Relaxed structures from a DFT study of these cases:
- MoO2Cl2 adsorbed on a full inhibitor layer of methanesulfonic acid (bound by MeSO3H + NH2* → CH3SO3* + NH3; 3.4 per nm²), less one molecule per cell, on amorphous Si3N4 with 4.3 NH2 and 4.3 NH per nm²
- the reaction N-H* + MoO2Cl2 → N-MoO2Cl* + HCl at a full inhibitor layer of methanesulfonic acid (bound by MeSO3H + NH2* → CH3SO3* + NH3; 3.4 per nm²), less one molecule per cell, on amorphous Si3N4 with 4.3 NH2 and 4.3 NH per nm²
- the reaction [CH3O3S]* + MoO2Cl2 → Cl* + [CH3O3S]MoO2Cl at a full inhibitor layer of methanesulfonic acid (bound by MeSO3H + NH2* → CH3SO3* + NH3; 3.4 per nm²), less one molecule per cell, on amorphous Si3N4 with 4.3 NH2 and 4.3 NH per nm²
- the reaction [CH3O3S]* + MoO2Cl2 → Cl* + [CH3O3S]MoO2Cl at a full inhibitor layer of methanesulfonic acid (bound by MeSO3H + NH2* → CH3SO3* + NH3; 3.4 per nm²) on amorphous Si3N4 with 4.3 NH2 and 4.3 NH per nm²
- the reaction N-H* + MoO2Cl2 → N-MoO2Cl* + HCl at a full inhibitor layer of methanesulfonic acid (bound by MeSO3H + NH2* → CH3SO3* + NH3; 3.4 per nm²) on amorphous Si3N4 with 4.3 NH2 and 4.3 NH per nm²
- MoO2Cl2 adsorbed on a full inhibitor layer of methanesulfonic acid (bound by MeSO3H + NH2* → CH3SO3* + NH3; 3.4 per nm²) on amorphous Si3N4 with 4.3 NH2 and 4.3 NH per nm²

They can include metastable forms and reference structures, such as a clean host or a free molecule. Learned potentials proposed many of the starting structures, and made any amorphous part.

A slab (C2ClH28N43O6S2Si31), relaxed in r2SCAN+rVV10 with the first 39 atoms held:
113
Lattice="10.7284 0 0 0.5929 10.8538 0 0 0 25" pbc="T T F"
H 2.188 4.547 6
H 5.754 2.33 6.18
H 10.494 4.261 6.169
H 3.997 7.335 6.398
H 6.981 8.052 6.418
H 3.483 2.948 6.589
H 6.258 10.457 6.727
H 5.228 4.859 6.786
Si 1.007 4.577 6.898
H 1.956 8.568 7.009
H 10.335 1.802 7.179
N 3.734 6.919 7.282
Si 5.192 1.868 7.478
N 3.711 2.662 7.536
N 8.811 6.255 7.483
H 2.967 10.382 7.474
N 5.474 0.144 7.553
H 8.732 0.884 7.606
H 11.187 8.916 7.608
N 0.959 6.191 7.706
Si 7.428 7.49 7.714
N 8.138 0.096 7.828
Si 4.791 5.75 7.882
Si 2.231 7.385 7.867
N 10.335 8.554 8.019
N 1.193 3.546 8.275
Si 10.277 6.88 8.401
N 3.258 10.443 8.433
Si 10.619 2.415 8.501
N 6.178 6.616 8.522
Si 6.697 0.455 8.707
N 6.376 2.136 8.839
Si 2.889 3.427 8.774
Si 9.291 9.658 8.783
Si 8.696 4.95 8.914
N 7.897 8.588 8.904
N 9.094 3.269 8.985
N 3.942 4.813 9.137
N 2.371 7.853 9.543
Si 2.264 0.798 9.614
N 0.542 1.141 9.554
Si 3.483 9.263 9.633
Si 7.498 3.025 9.848
N 9.802 5.956 9.792
N 7.275 4.74 9.895
N 3.076 2.266 10.001
N 4.978 8.637 10.026
Si 6.637 8.918 10.032
Si 6.415 6.192 10.21
N 7.095 10.531 10.338
N 9.639 10.534 10.309
Si 3.93 5.087 10.828
N 3.427 10.562 10.803
Si 10.521 0.279 10.887
Si 1.963 7.072 11.105
N 7.041 7.58 11.074
N 5.007 6.288 11.241
N 2.31 5.347 11.307
N 7.798 2.461 11.465
Si 10.042 5.756 11.461
Si 8.415 10.358 11.503
Si 3.666 2.445 11.626
N 4.652 3.786 11.601
Si 4.695 7.941 11.631
N 0.967 9.687 11.578
N 11.106 7.07 11.738
N 10.54 4.133 11.86
N 3.027 7.995 12.15
N 4.744 1.26 12.232
N 10.492 1.364 12.261
Si 9.428 2.771 12.303
N 8.951 8.867 12.343
Si 4.384 10.705 12.253
Si 1.461 4.239 12.363
Si 10.632 8.592 12.398
H 4.999 4.055 12.518
Si 7.941 7.509 12.481
Si 6.453 1.787 12.582
N 2.211 2.694 12.576
N 8.752 6.045 12.555
N 5.271 9.268 12.614
Si 2.127 9.377 12.825
N 7.389 0.391 12.892
Si 1.278 1.373 13.22
H 8.496 5.289 13.191
N 2.944 10.825 13.299
H 5.473 9.122 13.596
H 7.91 10.704 13.741
N 0.832 8.839 13.846
N 6.207 2.794 13.914
N 9.007 3.266 13.889
O 1.427 4.948 13.926
O 7.015 7.619 13.889
H 6.787 3.581 14.157
H 5.291 2.872 14.33
H 9.792 3.623 14.419
O 3.792 4.462 14.416
H 8.496 2.621 14.478
H 2.994 7.172 14.453
H 0.91 8.182 14.604
S 2.579 4.935 15.025
O 7.009 5.49 15.105
Cl 0.746 1.675 15.172
H 9.406 6.862 15.222
S 7.065 6.908 15.293
C 2.81 6.639 15.384
H 1.939 7.011 15.919
C 8.676 7.332 15.881
H 8.786 8.415 15.89
H 3.689 6.686 16.026
O 6.071 7.56 16.087
O 2.071 4.297 16.195
H 8.759 6.926 16.887
